Relaxed structures: Ge/Si0.71875Ge0.28125 on Si0.375Ge0.625(001)

Each layer is strained to the substrate's lattice, and an alloy is one quasirandom cell.

Bulk Si0.71875Ge0.28125, strained in its (001) plane (9 Ge and 23 Si atoms), relaxed in r2SCAN+rVV10:
32
Lattice="7.8743 0 0 0 7.8743 0 0 0 10.848" pbc="T T T"
Ge 3.929 0.004 0.69
Si 3.921 3.935 0.687
Si 0.014 3.958 0.708
Si 0.006 7.853 0.711
Si 5.926 0.02 2.039
Si 1.97 3.94 2.039
Si 5.903 3.916 2.007
Si 1.947 7.871 2.072
Si 1.964 1.984 3.38
Si 5.91 1.976 3.377
Si 1.968 5.89 3.386
Ge 5.906 5.898 3.384
Si 0.004 1.998 4.715
Si 3.934 1.994 4.708
Si 0.028 5.877 4.737
Si 3.91 5.88 4.729
Ge 0.038 0.004 6.077
Ge 3.9 -0.001 6.07
Si 3.951 3.938 6.069
Si 7.862 3.934 6.076
Si 5.906 3.942 7.405
Si 1.974 0 7.5
Ge 1.97 3.937 7.452
Ge 5.902 7.869 7.452
Si 1.99 1.956 8.819
Ge 5.883 2.006 8.818
Si 1.967 5.919 8.842
Ge 5.909 5.868 8.841
Ge 0.03 1.972 10.201
Si 3.907 1.997 10.18
Si 0.026 5.902 10.208
Si 3.912 5.879 10.187

A superlattice of the two layers (59 Ge and 37 Si atoms), relaxed in r2SCAN:
96
Lattice="7.8743 0 0 0 7.8743 0 0 0 33.4095" pbc="T T T"
Ge 0.001 0.005 0.678
Ge 3.935 0.008 0.68
Ge 0.003 3.931 0.688
Ge 3.934 3.929 0.679
Ge 1.968 0.008 2.12
Ge 5.906 0.001 2.115
Ge 1.97 3.928 2.124
Ge 5.903 3.935 2.117
Ge 5.906 1.968 3.55
Ge 1.969 5.906 3.545
Ge 5.905 5.906 3.547
Ge 1.969 1.967 3.56
Ge 3.94 1.968 4.986
Ge 7.872 1.968 4.986
Ge 0 5.906 4.979
Ge 3.937 5.906 4.98
Ge 0 3.938 6.416
Ge 3.938 3.938 6.415
Ge -0.001 7.873 6.416
Ge 3.938 7.873 6.415
Ge 1.97 0 7.848
Ge 1.969 3.937 7.848
Ge 5.905 3.938 7.849
Ge 5.905 7.873 7.848
Ge 1.97 1.968 9.281
Ge 5.905 1.968 9.281
Ge 1.97 5.906 9.281
Ge 5.905 5.906 9.281
Ge 0 1.967 10.712
Ge 3.937 1.969 10.717
Ge 0 5.908 10.71
Ge 3.938 5.905 10.715
Ge -0.001 3.938 12.138
Ge 0 7.873 12.147
Ge 3.938 7.873 12.149
Ge 3.938 3.938 12.151
Ge 5.907 -0.001 13.583
Ge 1.961 3.94 13.574
Ge 5.913 3.938 13.578
Ge 1.968 7.871 13.581
Ge 1.963 1.972 15.001
Ge 5.912 1.97 15.011
Ge 1.963 5.903 15.016
Ge 5.912 5.904 15.014
Ge 3.932 1.993 16.427
Ge 3.939 5.881 16.439
Ge 0.006 1.966 16.452
Ge 7.873 5.909 16.465
Si 0.005 0.006 17.845
Ge 3.932 0.006 17.846
Si 0.001 3.931 17.829
Si 3.937 3.932 17.83
Si 1.942 0.002 19.208
Si 5.932 0.027 19.183
Si 1.967 3.935 19.156
Si 5.908 3.91 19.152
Si 1.964 1.988 20.516
Si 5.911 1.976 20.526
Si 1.962 5.886 20.511
Ge 5.913 5.899 20.521
Si 3.931 1.995 21.849
Si 0.007 2 21.858
Si 0.031 5.876 21.876
Si 3.907 5.879 21.857
Ge 0.041 0.004 23.218
Si 3.949 3.94 23.206
Si 7.863 3.935 23.218
Ge 3.897 7.871 23.207
Si 5.905 3.944 24.543
Ge 1.97 3.939 24.594
Si 1.974 7.873 24.644
Ge 5.901 7.868 24.594
Si 1.991 1.957 25.962
Ge 5.881 2.009 25.959
Si 1.967 5.918 25.986
Ge 5.909 5.865 25.986
Ge 0.031 1.975 27.346
Si 3.906 2 27.325
Si 3.911 5.876 27.332
Si 0.027 5.899 27.353
Ge 3.929 0.004 28.677
Si 3.917 3.935 28.686
Si 0.018 3.959 28.708
Si 0.006 7.853 28.699
Si 5.926 0.019 30.026
Si 5.902 3.917 30.001
Si 1.971 3.941 30.051
Si 1.946 7.87 30.056
Si 1.963 1.969 31.378
Si 5.91 1.973 31.363
Si 1.969 5.905 31.39
Ge 5.904 5.9 31.377
Si 3.939 1.967 32.696
Si 7.872 1.974 32.706
Si 0.022 5.9 32.731
Si 3.914 5.907 32.732
